Relaxed crystal structures

CoGeTe (Pbca), relaxed in r2SCAN+rVV10:
{"group": "Pbca", "cell": {"a": 6.146, "b": 6.186, "c": 11.074}, "sites": [["Co", "8c", 0.0002, 0.1099, 0.1109], ["Ge", "8c", 0.1633, 0.2262, 0.9314], ["Te", "8c", 0.1186, 0.01, 0.6754]]}

MgCoGe (P4/nmm), relaxed in r2SCAN+rVV10:
{"group": "P4/nmm", "origin": 2, "cell": {"a": 3.845, "c": 6.098}, "sites": [["Co", "2a", 0.75, 0.25, 0], ["Ge", "2c", 0.25, 0.25, 0.2248], ["Mg", "2c", 0.25, 0.25, 0.681]]}

MnAlGe (P4/nmm), relaxed in r2SCAN+rVV10:
{"group": "P4/nmm", "origin": 2, "cell": {"a": 3.845, "c": 5.971}, "sites": [["Mn", "2a", 0.75, 0.25, 0], ["Ge", "2c", 0.25, 0.25, 0.2818], ["Al", "2c", 0.25, 0.25, 0.6999]]}

MnAlGe (P4/nmm), relaxed in LDA:
{"group": "P4/nmm", "origin": 2, "cell": {"a": 3.83, "c": 5.716}, "sites": [["Mn", "2a", 0.75, 0.25, 0], ["Ge", "2c", 0.25, 0.25, 0.2703], ["Al", "2c", 0.25, 0.25, 0.7091]]}

MgNiGe (P4/nmm), relaxed in r2SCAN+rVV10:
{"group": "P4/nmm", "origin": 2, "cell": {"a": 3.902, "c": 6.073}, "sites": [["Ni", "2a", 0.75, 0.25, 0], ["Ge", "2c", 0.25, 0.25, 0.2281], ["Mg", "2c", 0.25, 0.25, 0.6815]]}

NaSnN (P63mc), relaxed in r2SCAN+rVV10:
{"group": "P6_3mc", "cell": {"a": 3.32, "c": 10.806}, "sites": [["Sn", "2a", 0, 0, 0.217], ["N", "2b", "1/3", "2/3", 0.1182], ["Na", "2b", "1/3", "2/3", 0.4727]]}

NaGeN (P63mc), relaxed in r2SCAN+rVV10:
{"group": "P6_3mc", "cell": {"a": 3.061, "c": 10.318}, "sites": [["Ge", "2a", 0, 0, 0.217], ["N", "2b", "1/3", "2/3", 0.1279], ["Na", "2b", "1/3", "2/3", 0.464]]}

GeNF (Pca21), relaxed in r2SCAN+rVV10:
{"group": "Pca2_1", "cell": {"a": 5.953, "b": 4.798, "c": 5.244}, "sites": [["Ge", "4a", 0.3902, 0.8842, 0.29], ["N", "4a", 0.3655, 0.985, 0.6218], ["F", "4a", 0.3961, 0.5236, 0.2759]]}

GeNF (Iba2), relaxed in r2SCAN+rVV10:
{"group": "Iba2", "cell": {"a": 5.806, "b": 11.105, "c": 5.179}, "sites": [["Ge", "8c", 0.1527, 0.1907, 0.29], ["N", "8c", 0.1212, 0.2219, 0.632], ["F", "8c", 0.2254, 0.0428, 0.2381]]}

GeNF (Iba2), relaxed in r2SCAN+rVV10:
{"group": "Iba2", "cell": {"a": 5.894, "b": 20.274, "c": 5.239}, "sites": [["Ge", "8c", 0.1487, 0.0995, 0.29], ["Ge", "8c", 0.6459, 0.1586, 0.2886], ["N", "8c", 0.1136, 0.1214, 0.6247], ["N", "8c", 0.6134, 0.1363, 0.6207], ["F", "8c", 0.2119, 0.0167, 0.2752], ["F", "8c", 0.6634, 0.2436, 0.2645]]}
